Relaxed structures: P4/mmm FePt(001) on Fm-3m Cu(100)

4 cells of FePt(001) on 5 of Cu(100), with [010] along [01-3]; the film is strained by +3.5% and +3.5% in the plane and −3.8% along its normal. The learned potential PET-MAD placed the film on the substrate, for up to three pairs of terminations. DFT then relaxed up to 6 Å on each side of the interface, with the rest of the substrate held and the rest of the film rigid, and the same atoms of each slab alone.

The strained slab of P4/mmm FePt(001) alone (16 Fe and 16 Pt atoms), relaxed in r2SCAN+rVV10:
32
Lattice="2.5239 5.0479 0 -5.0479 2.5239 0 0 0 25.6" pbc="T T F"
Fe -1.246 2.515 6.608
Fe -3.77 3.777 6.608
Fe 0.016 5.039 6.608
Fe -2.508 6.301 6.608
Pt -0.615 0.622 8.344
Pt -3.139 1.884 8.344
Pt 0.647 3.146 8.344
Pt -1.877 4.408 8.344
Fe -1.246 2.515 10.129
Fe -3.77 3.777 10.129
Fe 0.016 5.039 10.129
Fe -2.508 6.301 10.129
Pt -0.615 0.622 11.908
Pt -3.139 1.884 11.908
Pt 0.647 3.146 11.908
Pt -1.877 4.408 11.908
Fe -1.246 2.515 13.692
Fe -3.77 3.777 13.692
Fe 0.016 5.039 13.692
Fe -2.508 6.301 13.692
Pt -0.615 0.622 15.476
Pt -3.139 1.884 15.476
Pt 0.647 3.146 15.476
Pt -1.877 4.408 15.476
Fe -1.246 2.515 17.259
Fe -3.77 3.777 17.259
Fe 0.016 5.039 17.259
Fe -2.508 6.301 17.259
Pt -0.615 0.622 19.043
Pt -3.139 1.884 19.043
Pt 0.647 3.146 19.043
Pt -1.877 4.408 19.043

The interface (35 Cu, 16 Fe and 16 Pt atoms), relaxed in r2SCAN+rVV10:
67
Lattice="2.5239 5.0479 0 -5.0479 2.5239 0 0 0 38.4" pbc="T T F"
Cu -2.524 2.523 6.609
Cu 0 2.523 6.609
Cu -2.524 5.047 6.609
Cu 0 5.047 6.609
Cu -2.524 7.57 6.609
Cu -1.263 1.261 8.327
Cu -3.787 3.784 8.327
Cu -1.263 3.784 8.327
Cu 1.261 3.784 8.327
Cu -1.263 6.308 8.327
Cu 0.001 0.001 10.104
Cu -2.523 2.525 10.104
Cu 0.001 2.525 10.104
Cu -2.523 5.049 10.104
Cu 0.001 5.049 10.104
Cu -1.262 1.262 11.858
Cu -3.786 3.786 11.858
Cu -1.262 3.786 11.858
Cu 1.262 3.786 11.858
Cu -1.262 6.31 11.858
Cu -2.522 2.518 13.647
Cu 0.006 2.525 13.643
Cu -2.533 5.047 13.644
Cu 0.001 5.057 13.639
Cu -2.524 7.569 13.62
Cu -1.228 1.236 15.426
Cu -3.812 3.754 15.42
Cu -1.254 3.797 15.387
Cu 1.275 3.821 15.427
Cu -1.292 6.324 15.422
Cu -2.438 2.489 17.112
Cu 0.035 2.604 17.145
Cu -2.594 4.968 17.136
Cu -0.082 5.117 17.176
Cu -2.492 7.529 17.415
Pt -0.658 1.692 19.333
Pt 0.724 4.159 19.311
Pt -3.138 3.054 19.376
Pt -1.754 5.535 19.361
Fe -1.2 3.619 20.992
Fe -3.74 4.882 21.015
Fe 0.064 6.139 21.017
Fe -2.48 7.398 21.01
Pt -0.58 1.723 22.777
Pt -3.102 2.989 22.773
Pt 0.685 4.244 22.778
Pt -1.835 5.51 22.774
Fe -1.208 3.617 24.573
Fe -3.732 4.879 24.573
Fe 0.054 6.141 24.573
Fe -2.47 7.403 24.573
Pt -0.577 1.724 26.357
Pt -3.101 2.986 26.357
Pt 0.685 4.248 26.357
Pt -1.839 5.51 26.357
Fe -1.208 3.617 28.14
Fe -3.732 4.879 28.14
Fe 0.054 6.141 28.14
Fe -2.47 7.403 28.14
Pt -0.577 1.724 29.924
Pt -3.101 2.986 29.924
Pt 0.685 4.248 29.924
Pt -1.839 5.51 29.924
Fe -1.208 3.617 31.708
Fe -3.732 4.879 31.708
Fe 0.054 6.141 31.708
Fe -2.47 7.403 31.708

The strained slab of P4/mmm FePt(001) alone (16 Fe and 16 Pt atoms), relaxed in r2SCAN+rVV10:
32
Lattice="2.5239 5.0479 0 -5.0479 2.5239 0 0 0 25.6" pbc="T T F"
Pt -0.586 1.734 6.642
Pt -3.11 2.996 6.642
Pt 0.676 4.257 6.642
Pt -1.848 5.519 6.642
Fe -1.217 3.626 8.31
Fe -3.741 4.888 8.31
Fe 0.045 6.15 8.31
Fe -2.479 7.412 8.31
Pt -0.585 1.734 10.146
Pt -3.109 2.995 10.146
Pt 0.677 4.257 10.146
Pt -1.847 5.519 10.146
Fe -1.216 3.626 11.908
Fe -3.74 4.888 11.908
Fe 0.046 6.15 11.908
Fe -2.478 7.412 11.908
Pt -0.585 1.733 13.692
Pt -3.109 2.995 13.692
Pt 0.677 4.257 13.692
Pt -1.847 5.519 13.692
Fe -1.216 3.626 15.476
Fe -3.74 4.888 15.476
Fe 0.046 6.15 15.476
Fe -2.478 7.412 15.476
Pt -0.585 1.733 17.259
Pt -3.109 2.995 17.259
Pt 0.677 4.257 17.259
Pt -1.847 5.519 17.259
Fe -1.216 3.626 19.043
Fe -3.74 4.888 19.043
Fe 0.046 6.15 19.043
Fe -2.478 7.412 19.043
